Relaxed crystal structures

ThRu2 (Fd-3m), relaxed in LDA:
{"group": "Fd-3m", "origin": 2, "cell": {"a": 7.52}, "sites": [["Th", "8b", 0.375, 0.375, 0.375], ["Ru", "16c", 0, 0, 0]]}
